Relaxed structures from a DFT study of Li on Pt's site at the coherent twin boundary on (111) in Pt (Fm-3m)

They can include metastable forms and reference structures, such as a clean host or a free molecule. Learned potentials proposed many of the starting structures, and made any amorphous part.

A guest at one site (LiPt191), relaxed in r2SCAN:
192
Lattice="8.3613 -4.8274 0 0 9.6548 0 0 0 36.4897" pbc="T T T"
Pt 5.563 -3.212 2.223
Pt 1.368 -0.79 2.186
Pt 4.161 -0.79 2.224
Pt 6.965 -0.829 2.224
Pt 0 1.579 2.186
Pt 2.798 1.616 2.223
Pt 5.597 1.619 2.224
Pt 1.396 3.998 2.224
Pt 4.201 4.037 2.224
Pt 6.993 4.038 2.186
Pt 0 6.423 2.223
Pt 2.764 6.447 2.224
Pt 6.969 -4.024 4.473
Pt 2.793 -1.612 4.51
Pt 5.573 -1.609 4.502
Pt 1.392 0.804 4.473
Pt 4.181 0.805 4.502
Pt 6.968 0.803 4.502
Pt 0 3.225 4.51
Pt 2.788 3.219 4.502
Pt 5.569 3.215 4.51
Pt 1.393 5.631 4.502
Pt 4.18 5.633 4.502
Pt 0 8.048 4.473
Pt 4.184 -2.416 6.781
Pt 6.97 -2.417 6.77
Pt 0 0 6.754
Pt 2.784 0 6.77
Pt 5.574 0 6.776
Pt 1.392 2.411 6.77
Pt 4.177 2.412 6.781
Pt 6.969 2.417 6.77
Pt 0 4.832 6.781
Pt 2.787 4.827 6.776
Pt 5.578 4.827 6.77
Pt 1.392 7.244 6.77
Pt 5.572 -3.217 9.075
Pt 1.393 -0.804 9.071
Pt 4.181 -0.804 9.08
Pt 6.967 -0.805 9.08
Pt 0 1.609 9.071
Pt 2.789 1.61 9.075
Pt 5.575 1.609 9.08
Pt 1.394 4.022 9.08
Pt 4.181 4.023 9.08
Pt 6.968 4.023 9.071
Pt 0 6.434 9.075
Pt 2.787 6.436 9.08
Pt 4.181 -2.414 11.382
Pt 6.968 -2.415 11.378
Pt 0 0 11.375
Pt 2.786 0 11.378
Pt 5.574 0 11.383
Pt 1.393 2.412 11.378
Pt 4.181 2.414 11.382
Pt 6.969 2.415 11.378
Pt 0 4.827 11.382
Pt 2.787 4.827 11.383
Pt 5.575 4.828 11.378
Pt 1.393 7.242 11.378
Pt 6.968 -4.023 13.651
Pt 2.787 -1.609 13.653
Pt 5.575 -1.609 13.654
Pt 1.393 0.804 13.651
Pt 4.18 0.804 13.654
Pt 6.968 0.805 13.654
Pt 0 3.218 13.653
Pt 2.786 3.218 13.654
Pt 5.574 3.218 13.653
Pt 1.394 5.633 13.654
Pt 4.181 5.631 13.654
Pt 0 8.046 13.651
Pt 5.574 -3.218 15.929
Pt 1.393 -0.805 15.928
Pt 4.181 -0.805 15.93
Pt 6.968 -0.805 15.93
Pt 0 1.609 15.928
Pt 2.787 1.609 15.929
Pt 5.574 1.609 15.93
Pt 1.393 4.023 15.93
Pt 4.181 4.023 15.93
Pt 6.968 4.023 15.928
Pt 0 6.437 15.929
Pt 2.787 6.437 15.93
Pt 4.181 -2.414 18.208
Pt 6.968 -2.414 18.208
Pt 0 0 18.208
Pt 2.787 0 18.208
Pt 5.574 0 18.208
Pt 1.393 2.413 18.208
Pt 4.181 2.414 18.208
Pt 6.968 2.414 18.208
Pt 0 4.827 18.208
Pt 2.787 4.827 18.208
Pt 5.575 4.827 18.208
Pt 1.393 7.241 18.208
Pt 6.968 -4.023 20.487
Pt 2.787 -1.609 20.486
Pt 5.574 -1.609 20.486
Pt 1.393 0.805 20.487
Pt 4.181 0.805 20.486
Pt 6.968 0.805 20.486
Pt 0 3.218 20.486
Pt 2.787 3.218 20.486
Pt 5.574 3.218 20.486
Pt 1.393 5.632 20.486
Pt 4.181 5.632 20.486
Pt 0 8.046 20.487
Pt 5.574 -3.218 22.762
Pt 1.393 -0.804 22.764
Pt 4.18 -0.804 22.762
Pt 6.968 -0.805 22.762
Pt 0 1.608 22.764
Pt 2.787 1.609 22.762
Pt 5.575 1.609 22.762
Pt 1.394 4.022 22.762
Pt 4.181 4.023 22.762
Pt 6.968 4.023 22.764
Pt 0 6.436 22.762
Pt 2.786 6.437 22.762
Pt 4.181 -2.414 25.033
Pt 6.969 -2.415 25.037
Pt 0 0 25.04
Pt 2.786 0 25.037
Pt 5.574 0 25.032
Pt 1.393 2.413 25.037
Pt 4.181 2.414 25.033
Pt 6.968 2.415 25.037
Pt 0 4.827 25.033
Pt 2.787 4.827 25.032
Pt 5.575 4.827 25.037
Pt 1.393 7.242 25.037
Pt 6.968 -4.023 27.345
Pt 2.789 -1.61 27.34
Pt 5.575 -1.609 27.335
Pt 1.393 0.804 27.345
Pt 4.181 0.804 27.335
Pt 6.967 0.805 27.335
Pt 0 3.221 27.34
Pt 2.787 3.218 27.335
Pt 5.572 3.217 27.34
Pt 1.394 5.632 27.335
Pt 4.181 5.631 27.335
Pt 0 8.046 27.345
Pt 4.177 -2.412 29.634
Pt 6.969 -2.417 29.645
Pt 2.784 0 29.645
Pt 5.574 0 29.639
Pt 1.392 2.411 29.645
Pt 4.184 2.416 29.634
Pt 6.97 2.417 29.645
Pt 0 4.823 29.634
Pt 2.787 4.827 29.639
Pt 5.578 4.828 29.645
Pt 1.392 7.244 29.645
Pt 0 0 29.661
Pt 5.569 -3.215 31.906
Pt 1.392 -0.804 31.942
Pt 4.181 -0.805 31.914
Pt 6.968 -0.803 31.914
Pt 0 1.607 31.942
Pt 2.793 1.612 31.906
Pt 5.573 1.609 31.914
Pt 1.393 4.024 31.914
Pt 4.18 4.022 31.914
Pt 6.969 4.024 31.942
Pt 0 6.43 31.906
Pt 2.788 6.436 31.914
Pt 6.993 -4.038 34.229
Pt 2.798 -1.616 34.192
Pt 5.597 -1.619 34.191
Pt 1.368 0.79 34.229
Pt 4.161 0.79 34.191
Pt 6.965 0.829 34.191
Pt 0 3.231 34.192
Pt 2.764 3.208 34.191
Pt 5.563 3.212 34.192
Pt 4.201 5.617 34.191
Pt 1.396 5.657 34.191
Pt 0 8.075 34.229
Pt 6.99 -2.453 36.453
Pt 4.181 -2.414 36.453
Li 0 0 36.453
Pt 2.742 0 36.453
Pt 5.574 0 36.453
Pt 1.371 2.375 36.453
Pt 4.181 2.414 36.453
Pt 6.99 2.453 36.453
Pt 0 4.827 36.453
Pt 2.787 4.827 36.453
Pt 5.619 4.827 36.453
Pt 1.371 7.28 36.453
